Relaxed surfaces of LiCr4N5 (P-1)

Miller indices refer to the conventional cell with roughly a = 5.0 Å, b = 7.7 Å, c = 5.0 Å, alpha = 102.6°, beta = 99.6°, gamma = 109.1°. A slab's termination, or an adsorbate's site, needn't be the most stable one. Unless it was free, the lattice is the bulk crystal's, which may come from another functional.

A (21-1) slab (48 Cr, 12 Li and 60 N atoms, net moment 14.1 μB), relaxed in r2SCAN with the first 40 atoms held:
120
Lattice="8.1657 0 0 -2.1335 10.2072 0 0 0 24.7226" pbc="T T F"
Cr 0.912 0.007 11.317
Cr 7.111 1.929 11.327
N 0.895 1.986 11.252
N 5.081 1.992 11.337
N 7.034 3.934 11.341
Cr 0.917 4.023 11.333
Cr 4.999 4.023 11.333
N 2.964 4.112 11.326
Li -1.129 6.057 11.309
Cr 2.888 6.117 11.34
N 4.918 6.054 11.329
Cr 0.922 8.039 11.35
N 2.918 8.113 11.273
Cr 4.976 8.086 11.335
N -1.138 8.189 11.344
N 0.838 10.064 11.323
Cr 2.89 10.166 11.331
Li 2.962 1.988 11.357
N 0.938 6.06 11.415
N 4.948 10.14 11.393
N 4.951 3.99 13.329
N 0.795 8.07 13.308
Li 0.904 1.934 13.365
N 6.951 1.931 13.385
Cr 4.921 1.994 13.396
Cr 2.955 3.916 13.406
Cr 7.009 3.964 13.391
N 0.895 4.066 13.4
N 2.871 5.941 13.379
N -1.185 6.017 13.449
Cr 4.923 6.043 13.387
Cr 0.812 6.091 13.373
Cr -1.155 8.013 13.383
Li 2.862 8.073 13.413
N 4.981 8.076 13.393
N -1.231 10.018 13.397
Cr 0.817 10.107 13.389
Cr 4.899 10.107 13.389
N 2.864 10.196 13.382
N 2.972 1.937 13.471
N 4.842 10.119 7.027
Li -1.125 10.179 7.038
Li 5.073 4.056 7.05
N 0.899 6.049 7.132
N 3.191 0.005 7.185
N 5.072 1.887 7.221
N 1.028 2.156 7.228
N 2.89 4.052 7.198
N 7.216 4.08 7.231
N 5.082 6.224 7.187
N -1.121 8.027 7.224
N 2.979 8.154 7.212
Cr 3.06 2.05 7.307
Cr 7.126 1.966 7.271
Cr 2.97 6.092 7.277
Cr 0.928 8.167 7.281
Cr -1.029 6.121 7.436
Cr 5.049 8.22 7.385
Cr 5.158 0.008 7.474
Cr 0.998 4.104 7.532
Cr 5.022 6.071 9.135
Cr 0.974 1.874 9.241
N 3.02 2.029 9.173
N 7.116 2.059 9.23
Cr 7.053 4.051 9.214
N -1.13 6.1 9.207
N 3.036 6.109 9.231
N 4.995 8.09 9.239
N 0.923 8.203 9.222
Cr 0.87 10.189 9.217
Cr 5.091 2.046 9.306
N 0.961 4.005 9.289
Cr 3.06 4.089 9.306
N 5.064 4.062 9.293
Li 0.93 6.14 9.347
Cr 2.961 8.131 9.257
Cr -1.087 8.178 9.306
N -1.079 10.191 9.297
N 2.919 10.18 9.27
Li 5.035 10.176 9.285
Cr 6.941 1.876 15.416
N 2.812 3.939 15.425
Li 4.864 3.954 15.438
Cr 2.82 5.951 15.416
Li 0.804 7.989 15.376
Cr -1.326 10.04 15.417
N 0.772 10.124 15.433
N 4.834 10.068 15.43
N 0.847 1.893 15.549
N 4.916 1.864 15.492
Cr 2.893 2.048 15.481
Cr 0.863 3.941 15.506
N 6.98 3.95 15.453
N 0.81 5.927 15.501
Cr -1.228 5.998 15.465
N 4.904 6.04 15.484
N -1.302 8.021 15.491
N 2.863 8.03 15.516
Cr 2.846 10.079 15.509
Cr 4.877 8.058 15.588
Cr 6.874 3.914 17.248
Cr 0.735 10.026 17.191
Cr 4.849 5.91 17.338
Cr 2.762 8.009 17.286
Cr 0.807 1.873 17.416
Cr 0.805 5.963 17.441
Cr -1.237 8.038 17.445
N 2.838 1.767 17.495
Cr 4.906 1.957 17.452
N 6.96 2.036 17.501
N 0.676 3.918 17.537
N -1.245 5.976 17.51
N 2.854 6.103 17.498
N 4.816 7.906 17.535
N -1.157 10.078 17.525
N 2.683 10.05 17.492
N 0.834 8.081 17.591
Li 2.858 3.951 17.684
N 5.057 4.011 17.695
Li 4.826 10.074 17.672

A (-131) slab (48 Cr, 12 Li and 60 N atoms, net moment 17.1 μB), relaxed in r2SCAN:
120
Lattice="6.423 0 0 -0.1429 13.0729 0 0 0 24.6113" pbc="T T F"
Li 2.976 2.419 7.048
Li 0.297 7.637 7.023
N 3.691 4.519 7.081
N 0.94 9.781 7.085
N 3.631 10.912 7.104
N 2.229 0.31 7.159
N 4.995 1.779 7.187
N 0.903 3.062 7.216
Cr 1.696 5.018 7.241
N 6.086 5.566 7.176
N 2.397 6.949 7.161
N 4.703 8.315 7.213
Cr 2.841 8.934 7.191
N 6.033 12.283 7.171
Cr 4.086 12.84 7.269
Cr 0.36 1.131 7.396
Cr 4.174 6.279 7.427
Cr 5.386 10.21 7.351
Cr 1.288 11.631 7.373
Cr 5.443 3.733 7.461
N 2.877 8.98 9.102
Cr 2.31 0.487 9.194
N 0.406 1.195 9.186
N 2.914 2.35 9.243
Cr 1.141 3.073 9.182
N 5.562 3.729 9.243
N 1.606 5.071 9.192
Cr 6.169 5.725 9.154
N 4.214 6.381 9.236
Cr 2.243 7.015 9.244
N 0.324 7.647 9.231
Cr 4.833 8.296 9.209
Cr 0.925 9.6 9.202
N 5.413 10.214 9.224
Cr 3.482 10.916 9.235
N 1.593 11.551 9.2
N 4.055 12.911 9.204
Cr 4.828 1.739 9.279
Li 3.544 4.364 9.279
Li 6.024 12.269 9.354
N 6.202 5.728 11.193
N 3.562 11.008 11.179
N 2.455 0.474 11.261
Li 0.428 1.129 11.283
N 4.849 1.831 11.296
Cr 2.927 2.465 11.257
N 1.072 3.179 11.261
Cr 5.544 3.768 11.305
Cr 1.694 5.075 11.325
Cr 4.253 6.373 11.313
N 2.304 6.986 11.287
Cr 0.355 7.67 11.286
N 4.92 8.324 11.284
Li 2.948 9.012 11.287
N 0.916 9.662 11.268
Cr 5.425 10.356 11.331
Cr 1.609 11.594 11.286
Cr 4.201 12.846 11.341
N 3.616 4.417 11.364
N 6.08 12.194 11.385
N 3.054 2.486 13.247
N 0.446 7.782 13.226
Cr 2.417 0.53 13.299
Cr 4.975 1.828 13.286
Cr 1.126 3.134 13.306
N 1.821 5.072 13.315
Li 6.242 5.773 13.328
Cr 2.326 7.13 13.27
Cr 4.917 8.381 13.326
Cr 1.102 9.619 13.28
N 5.611 10.313 13.343
Li 3.579 10.963 13.324
N 1.607 11.652 13.327
Cr 6.172 12.305 13.325
N 4.223 12.99 13.325
N 0.468 1.175 13.418
N 5.597 3.724 13.351
Cr 3.742 4.438 13.354
N 4.215 6.429 13.35
N 2.965 8.967 13.432
Li 3.125 2.539 15.332
Cr 1.841 5.163 15.332
Li 0.503 7.707 15.258
N 2.456 0.522 15.375
N 5.064 1.832 15.42
N 1.108 3.174 15.369
Cr 5.528 3.83 15.43
N 3.756 4.553 15.368
N 6.264 5.708 15.425
Cr 4.36 6.416 15.417
N 2.472 7.065 15.408
N 4.933 8.425 15.411
Cr 3.045 9.059 15.377
N 1.114 9.762 15.387
Cr 5.601 10.376 15.41
Cr 1.694 11.68 15.402
N 6.203 12.328 15.38
Cr 4.284 12.961 15.367
Cr 0.501 1.178 15.457
N 3.65 10.996 15.509
Cr 2.495 0.624 17.185
Cr 1.227 3.169 17.151
Cr 6.309 5.772 17.215
Cr 5.239 8.345 17.239
Cr 2.441 7.135 17.342
Cr 1.14 9.766 17.26
N 0.584 1.337 17.436
Cr 4.974 1.884 17.37
N 5.766 3.841 17.396
N 1.675 5.124 17.425
N 0.494 7.693 17.441
Cr 3.686 11.041 17.42
N 1.824 11.661 17.399
N 2.979 2.384 17.53
N 4.441 6.593 17.452
N 2.896 9.063 17.508
N 5.586 10.195 17.526
N 4.13 13.027 17.45
Li 3.694 4.484 17.563
Li 6.23 12.339 17.588

A (1-22) slab (48 Cr, 12 Li and 60 N atoms, net moment 14.3 μB), relaxed in r2SCAN:
120
Lattice="8.1657 0 0 -2.2658 10.2819 0 0 0 24.6625" pbc="T T F"
Li 4.946 5.241 6.998
Li 2.931 7.264 7.024
N 5.082 7.454 7.098
N 7.116 1.117 7.212
N 3.071 1.151 7.176
N 4.986 3.029 7.19
N 0.997 3.2 7.181
N 2.824 5.065 7.186
N -1.022 5.233 7.195
N 0.757 7.252 7.208
N 2.881 9.488 7.198
Cr 7.079 3.176 7.284
Cr -1.207 7.191 7.345
Cr 0.83 9.35 7.288
Cr 4.902 9.298 7.318
N -1.212 9.373 7.258
Cr 1.038 1.137 7.358
Cr 4.962 1.086 7.485
Cr 2.94 3.153 7.495
Cr 0.901 5.149 7.466
Cr 7.145 1.112 9.208
Cr 5.036 3.219 9.177
N 7.02 3.164 9.227
Cr 3.003 5.262 9.171
N -1.169 7.273 9.186
Cr 0.9 7.29 9.158
N 0.838 9.271 9.225
N 4.928 9.336 9.18
N 0.943 1.061 9.273
N 5.102 1.121 9.268
N 3.032 3.242 9.263
N 4.986 5.222 9.315
Cr 6.992 5.2 9.296
N 0.926 5.269 9.261
N 2.913 7.285 9.292
Cr 4.94 7.267 9.252
Cr 2.861 9.302 9.29
Cr -1.191 9.373 9.332
Li 3 1.108 9.364
Li 0.946 3.132 9.355
N 5.093 3.22 11.218
N 3.018 5.281 11.23
Cr 1.033 1.121 11.28
Cr 5.121 1.153 11.337
N 7.17 1.201 11.287
Cr 3.051 3.214 11.328
Cr 7.105 3.194 11.331
N -1.088 5.199 11.31
Cr 0.967 5.268 11.334
N 4.942 7.245 11.291
Li -1.134 7.33 11.3
N 0.962 7.325 11.284
Cr 2.964 7.32 11.34
Cr 0.85 9.319 11.327
N 2.861 9.378 11.325
Li 4.967 9.376 11.318
N -1.105 9.453 11.301
N 3.082 1.149 11.408
N 0.999 3.218 11.399
Cr 5.042 5.277 11.435
Cr 5.025 7.34 13.227
N 1.085 1.186 13.254
Cr 7.211 1.181 13.326
Li 5.099 3.24 13.344
N 7.206 3.239 13.338
Cr 1.052 3.297 13.336
Cr -1.063 5.296 13.322
Cr 0.934 7.349 13.329
Cr -1.15 9.403 13.334
N 0.902 9.399 13.264
Cr 2.961 9.423 13.331
N 5.163 1.134 13.375
Cr 3.134 1.214 13.383
N 3.006 3.164 13.361
N 0.939 5.292 13.379
Li 3.035 5.287 13.363
N 5.125 5.372 13.372
N -1.117 7.336 13.433
N 2.989 7.417 13.352
N 4.974 9.397 13.444
Li 1.166 1.227 15.298
Cr 3.092 3.244 15.33
N 5.081 7.395 15.348
Li 0.955 9.485 15.308
N 7.23 1.214 15.394
N 3.224 1.274 15.389
N 1.063 3.345 15.437
Cr 7.205 3.314 15.372
N -1.011 5.332 15.37
Cr 5.126 5.35 15.411
N 0.975 7.347 15.401
Cr 3.075 7.417 15.366
N -1.131 9.375 15.399
N 3.047 9.453 15.435
Cr 5.187 1.223 15.455
N 5.139 3.281 15.482
Cr 1.001 5.327 15.505
N 3.07 5.343 15.477
Cr -1.102 7.355 15.492
Cr 5.031 9.398 15.485
Cr 7.371 1.249 17.177
Cr 1 7.468 17.197
Cr -1.039 9.463 17.167
Cr 3.129 1.198 17.304
Cr 5.165 3.319 17.345
Cr 3.108 5.425 17.317
N 3.113 3.243 17.405
Cr 1.071 3.267 17.374
Cr 2.988 9.441 17.379
N 1.096 1.184 17.487
N 5.216 1.218 17.45
N 7.185 3.129 17.465
N 1.144 5.365 17.455
N 2.923 7.384 17.467
N -0.923 7.552 17.477
N 0.904 9.417 17.481
N 5.081 9.588 17.472
N 4.984 5.163 17.565
Li -1.03 5.353 17.638
Li 5.121 7.376 17.664

A (11-1) slab (32 Cr, 8 Li and 40 N atoms, net moment 10.8 μB), relaxed in r2SCAN with the first 32 atoms held:
80
Lattice="6.423 0 0 0.1272 8.1647 0 0 0 26.7547" pbc="T T F"
N 1.59 3.04 11.046
Cr 1.64 0.991 11.082
Cr 1.703 5.074 11.082
N 1.817 7.107 11.117
N 3.595 0.939 11.657
N 3.627 5.125 11.736
Cr 3.722 7.154 11.746
Li 3.591 3.007 11.756
Cr 5.449 0.927 12.352
N 5.621 2.984 12.405
Cr 5.553 5.038 12.381
N 5.591 7.095 12.448
N 0.937 0.981 13.026
N 1.095 5.035 12.983
Cr 1.109 3.038 13.079
Cr 1.132 7.092 13.051
Li 2.967 0.958 13.675
Cr 2.963 4.976 13.685
N 3.058 7.004 13.696
N 2.963 3.026 13.774
Cr 4.919 2.974 14.35
N 4.869 5.023 14.314
Cr 4.982 7.056 14.35
N 4.968 0.925 14.385
N 0.451 2.922 14.925
Cr 0.451 0.972 15.014
Li 0.447 4.989 15.024
N 0.483 7.108 15.003
Cr 2.305 2.909 15.62
Cr 2.409 7.02 15.649
N 2.319 0.913 15.716
N 2.477 4.967 15.673
N 3.083 2.745 7.092
Li 3.018 5.064 7.066
N 3.128 7.53 7.068
Cr 3.24 1.027 7.551
N 4.886 5.093 7.842
N 4.918 1.008 7.934
Cr 4.886 3.159 7.924
Cr 4.98 7.104 7.941
N 0.444 6.913 8.341
N 0.312 3.181 8.423
Li 0.364 0.959 8.466
Cr 0.168 5.124 8.68
Cr 2.225 3.066 9.03
Cr 2.302 7.101 8.982
N 2.362 1.011 9.119
N 2.247 5.089 9.067
N 4.217 3.049 9.683
N 4.231 7.126 9.722
Cr 4.147 5.105 9.809
Cr 4.316 0.998 9.906
Cr 6.157 3.024 10.434
N 6.154 5.049 10.423
Li 6.28 7.148 10.448
N 6.129 1.058 10.484
Cr 4.253 0.875 16.293
N 4.225 2.951 16.288
Cr 4.332 4.993 16.324
N 4.352 7.009 16.259
N 6.216 0.863 16.946
Li 6.311 2.966 16.86
Cr 6.264 7.008 16.859
N 6.277 5.018 17.005
Cr 1.809 0.874 17.715
Cr 1.846 4.944 17.655
N 1.724 7.023 17.698
N 1.85 2.935 17.778
Cr 3.877 2.924 18.083
N 3.664 0.996 18.317
N 3.781 4.867 18.303
Li 3.744 6.991 18.289
Cr 5.56 0.875 18.666
Cr 5.678 4.934 18.702
N 5.658 6.986 18.837
N 5.593 2.917 18.914
Cr 0.934 2.881 19.447
Cr 0.907 6.949 19.415
N 0.832 0.833 19.566
N 0.937 4.995 19.594

A (21-1) slab with H added as an adsorbate (40 Cr, 1 H, 10 Li and 50 N atoms, net moment 14.2 μB), relaxed in RPBE with the first 60 atoms held:
101
Lattice="8.2397 0 0 -2.2261 10.2999 0 0 0 22.777" pbc="T T F"
Li 5.105 4.097 5.762
N 4.826 10.23 5.813
Li -1.2 10.285 5.776
N 0.888 6.116 5.937
N 5.101 1.955 5.987
N 1.031 2.177 5.953
N 2.928 4.087 5.956
N 7.261 4.111 5.993
N 5.057 6.27 5.967
N -1.177 8.107 5.96
N 2.874 8.103 5.951
N 1.009 10.296 5.951
Cr 7.208 1.982 6.092
Cr 3.068 2.11 6.117
Cr 0.922 8.249 6.134
Cr 5.236 0.106 6.24
Cr -1.033 6.19 6.195
Cr 2.949 6.154 6.168
Cr 5.073 8.292 6.176
Cr 1.017 4.163 6.299
Cr 7.077 4.081 7.942
Cr 5.012 6.1 7.858
Cr 0.815 10.25 7.922
Cr 0.991 1.947 8.018
N 3.045 2.054 7.98
N 7.164 2.085 8.032
N -1.199 6.159 7.994
N 4.983 8.133 8.047
N 0.877 8.27 8.037
Cr 5.145 2.067 8.12
N 0.946 4.037 8.096
Cr 3.088 4.138 8.097
N 5.088 4.095 8.084
N 3.02 6.154 8.08
Cr 2.942 8.208 8.118
Cr -1.132 8.255 8.072
N -1.142 10.274 8.075
N 2.872 10.261 8.071
Li 5.016 10.26 8.067
Li 0.873 6.178 8.191
N 0.883 1.976 10.022
Cr -1.252 10.257 10.027
N 5.109 1.974 10.13
Cr 7.145 1.965 10.11
Cr 0.9 4.034 10.138
Cr 5.02 4.034 10.138
N 7.078 3.96 10.145
N 2.962 4.108 10.132
Li -1.19 6.094 10.109
N 4.93 6.093 10.147
Cr 4.96 8.127 10.133
N -1.227 8.25 10.136
N 2.882 8.169 10.087
N 0.8 10.118 10.141
Cr 2.853 10.24 10.144
Li 2.989 1.974 10.168
Cr 2.894 6.103 10.166
N 4.931 10.198 10.19
N 0.917 6.092 10.255
Cr 0.825 8.11 10.25
Li 0.912 1.884 12.087
N 7.017 1.909 12.203
Cr 6.95 3.925 12.156
N 0.847 4.023 12.182
N 4.948 3.972 12.192
Cr 4.89 6 12.169
Cr 0.797 6.091 12.248
N 0.719 8.086 12.205
Li 2.783 8.086 12.191
N 4.923 8.103 12.21
N -1.305 10.101 12.237
Cr 0.692 10.12 12.179
N 2.827 10.22 12.231
Cr 4.867 10.164 12.177
N 2.985 1.907 12.276
Cr 2.951 3.976 12.304
N -1.25 6.007 12.296
N 2.876 5.986 12.253
Cr -1.234 8.118 12.303
Cr 5.028 1.982 12.384
Cr 0.765 3.9 13.986
Cr 4.926 8.062 14.032
Cr 2.813 1.887 14.079
Cr 7.081 1.897 14.136
Cr 2.748 10.173 14.081
Cr 2.803 5.947 14.182
Cr 6.952 5.923 14.166
Cr -1.346 10.115 14.155
N 4.972 1.805 14.313
N 2.78 3.924 14.294
N 7.101 3.957 14.317
N 0.764 5.855 14.346
N 4.943 6.142 14.311
N -1.403 8.056 14.31
N 4.879 10.174 14.323
N 0.755 10.278 14.314
N 0.892 1.928 14.356
Li 0.754 8.074 14.409
Li 4.941 3.967 14.496
N 2.971 8.114 14.642
H 2.97 8.108 15.675

A (21-1) slab with Cl added as an adsorbate (1 Cl, 40 Cr, 10 Li and 50 N atoms, net moment 13.9 μB), relaxed in RPBE with the first 60 atoms held:
101
Lattice="8.2397 0 0 -2.2261 10.2999 0 0 0 22.777" pbc="T T F"
Li 5.105 4.097 5.762
N 4.826 10.23 5.813
Li -1.2 10.285 5.776
N 0.888 6.116 5.937
N 5.101 1.955 5.987
N 1.031 2.177 5.953
N 2.928 4.087 5.956
N 7.261 4.111 5.993
N 5.057 6.27 5.967
N -1.177 8.107 5.96
N 2.874 8.103 5.951
N 1.009 10.296 5.951
Cr 7.208 1.982 6.092
Cr 3.068 2.11 6.117
Cr 0.922 8.249 6.134
Cr 5.236 0.106 6.24
Cr -1.033 6.19 6.195
Cr 2.949 6.154 6.168
Cr 5.073 8.292 6.176
Cr 1.017 4.163 6.299
Cr 7.077 4.081 7.942
Cr 5.012 6.1 7.858
Cr 0.815 10.25 7.922
Cr 0.991 1.947 8.018
N 3.045 2.054 7.98
N 7.164 2.085 8.032
N -1.199 6.159 7.994
N 4.983 8.133 8.047
N 0.877 8.27 8.037
Cr 5.145 2.067 8.12
N 0.946 4.037 8.096
Cr 3.088 4.138 8.097
N 5.088 4.095 8.084
N 3.02 6.154 8.08
Cr 2.942 8.208 8.118
Cr -1.132 8.255 8.072
N -1.142 10.274 8.075
N 2.872 10.261 8.071
Li 5.016 10.26 8.067
Li 0.873 6.178 8.191
N 0.883 1.976 10.022
Cr -1.252 10.257 10.027
N 5.109 1.974 10.13
Cr 7.145 1.965 10.11
Cr 0.9 4.034 10.138
Cr 5.02 4.034 10.138
N 7.078 3.96 10.145
N 2.962 4.108 10.132
Li -1.19 6.094 10.109
N 4.93 6.093 10.147
Cr 4.96 8.127 10.133
N -1.227 8.25 10.136
N 2.882 8.169 10.087
N 0.8 10.118 10.141
Cr 2.853 10.24 10.144
Li 2.989 1.974 10.168
Cr 2.894 6.103 10.166
N 4.931 10.198 10.19
N 0.917 6.092 10.255
Cr 0.825 8.11 10.25
Li 0.934 1.894 12.076
N 7.021 1.922 12.173
N 0.845 4.049 12.174
N 4.945 3.985 12.177
Cr 6.942 3.958 12.187
N 2.852 5.985 12.233
Cr 4.869 6.013 12.176
N 0.733 8.108 12.221
N 4.943 8.103 12.222
N -1.303 10.102 12.242
Cr 0.703 10.101 12.199
N 2.839 10.242 12.234
Cr 4.875 10.16 12.159
N 3.001 1.908 12.272
Cr 2.958 4.007 12.303
N -1.252 6.017 12.304
Cr 0.858 6.187 12.252
Cr -1.263 8.105 12.31
Li 2.828 8.1 12.257
Cr 5.029 1.986 12.399
Cr 0.78 3.915 13.961
Cr 2.835 1.886 14.067
Cr 7.096 1.957 14.068
Cr 4.829 7.823 14.062
Cr 2.752 10.141 14.101
Cr -1.37 10.17 14.149
Cr -1.253 5.936 14.174
N 7.167 0.083 14.326
N 4.985 1.832 14.3
N 0.913 1.968 14.303
N 2.764 3.922 14.257
N 7.1 3.982 14.315
N 0.725 5.905 14.291
N 4.927 6.039 14.257
N -1.507 8.11 14.333
N 0.765 10.269 14.312
Cr 2.778 5.948 14.422
N 3.133 8.238 14.45
Li 0.74 8.109 14.586
Li 4.905 3.942 14.693
Cl 2.842 5.911 16.713

A (21-1) slab (40 Cr, 10 Li and 50 N atoms, net moment 14.5 μB), relaxed in RPBE with the first 60 atoms held:
100
Lattice="8.2397 0 0 -2.2261 10.2999 0 0 0 22.777" pbc="T T F"
Li 5.105 4.097 5.762
N 4.826 10.23 5.813
Li -1.2 10.285 5.776
N 0.888 6.116 5.937
N 5.101 1.955 5.987
N 1.031 2.177 5.953
N 2.928 4.087 5.956
N 7.261 4.111 5.993
N 5.057 6.27 5.967
N -1.177 8.107 5.96
N 2.874 8.103 5.951
N 1.009 10.296 5.951
Cr 7.208 1.982 6.092
Cr 3.068 2.11 6.117
Cr 0.922 8.249 6.134
Cr 5.236 0.106 6.24
Cr -1.033 6.19 6.195
Cr 2.949 6.154 6.168
Cr 5.073 8.292 6.176
Cr 1.017 4.163 6.299
Cr 7.077 4.081 7.942
Cr 5.012 6.1 7.858
Cr 0.815 10.25 7.922
Cr 0.991 1.947 8.018
N 3.045 2.054 7.98
N 7.164 2.085 8.032
N -1.199 6.159 7.994
N 4.983 8.133 8.047
N 0.877 8.27 8.037
Cr 5.145 2.067 8.12
N 0.946 4.037 8.096
Cr 3.088 4.138 8.097
N 5.088 4.095 8.084
N 3.02 6.154 8.08
Cr 2.942 8.208 8.118
Cr -1.132 8.255 8.072
N -1.142 10.274 8.075
N 2.872 10.261 8.071
Li 5.016 10.26 8.067
Li 0.873 6.178 8.191
N 0.883 1.976 10.022
Cr -1.252 10.257 10.027
N 5.109 1.974 10.13
Cr 7.145 1.965 10.11
Cr 0.9 4.034 10.138
Cr 5.02 4.034 10.138
N 7.078 3.96 10.145
N 2.962 4.108 10.132
Li -1.19 6.094 10.109
N 4.93 6.093 10.147
Cr 4.96 8.127 10.133
N -1.227 8.25 10.136
N 2.882 8.169 10.087
N 0.8 10.118 10.141
Cr 2.853 10.24 10.144
Li 2.989 1.974 10.168
Cr 2.894 6.103 10.166
N 4.931 10.198 10.19
N 0.917 6.092 10.255
Cr 0.825 8.11 10.25
Li 0.928 1.891 12.084
N 7.019 1.916 12.197
Cr 6.95 3.93 12.18
N 0.854 4.034 12.179
N 4.951 3.975 12.193
N 2.874 5.984 12.245
Cr 4.895 6.001 12.157
N 0.715 8.096 12.203
Li 2.798 8.108 12.208
N 4.94 8.108 12.204
N -1.304 10.098 12.238
Cr 0.705 10.112 12.204
N 2.83 10.236 12.23
Cr 4.87 10.161 12.159
N 2.998 1.911 12.283
Cr 2.961 3.989 12.333
N -1.246 6.014 12.297
Cr 0.81 6.127 12.257
Cr 5.027 1.97 12.422
Cr -1.245 8.118 12.351
Cr 0.783 3.907 13.975
Cr 4.804 7.961 14.035
Cr 2.832 1.882 14.083
Cr 7.091 1.914 14.11
Cr -1.349 10.119 14.141
Cr 2.739 10.076 14.1
Cr -1.267 5.958 14.16
Cr 2.833 6.087 14.185
N 4.983 1.798 14.313
N 0.913 1.953 14.34
N 2.777 3.959 14.285
N 7.112 3.982 14.321
N 0.767 5.892 14.321
N 4.937 6.112 14.289
N -1.439 8.072 14.326
N 0.751 10.263 14.316
N 4.941 10.266 14.324
Li 4.935 3.973 14.522
Li 0.768 8.083 14.504
N 2.989 8.14 14.467
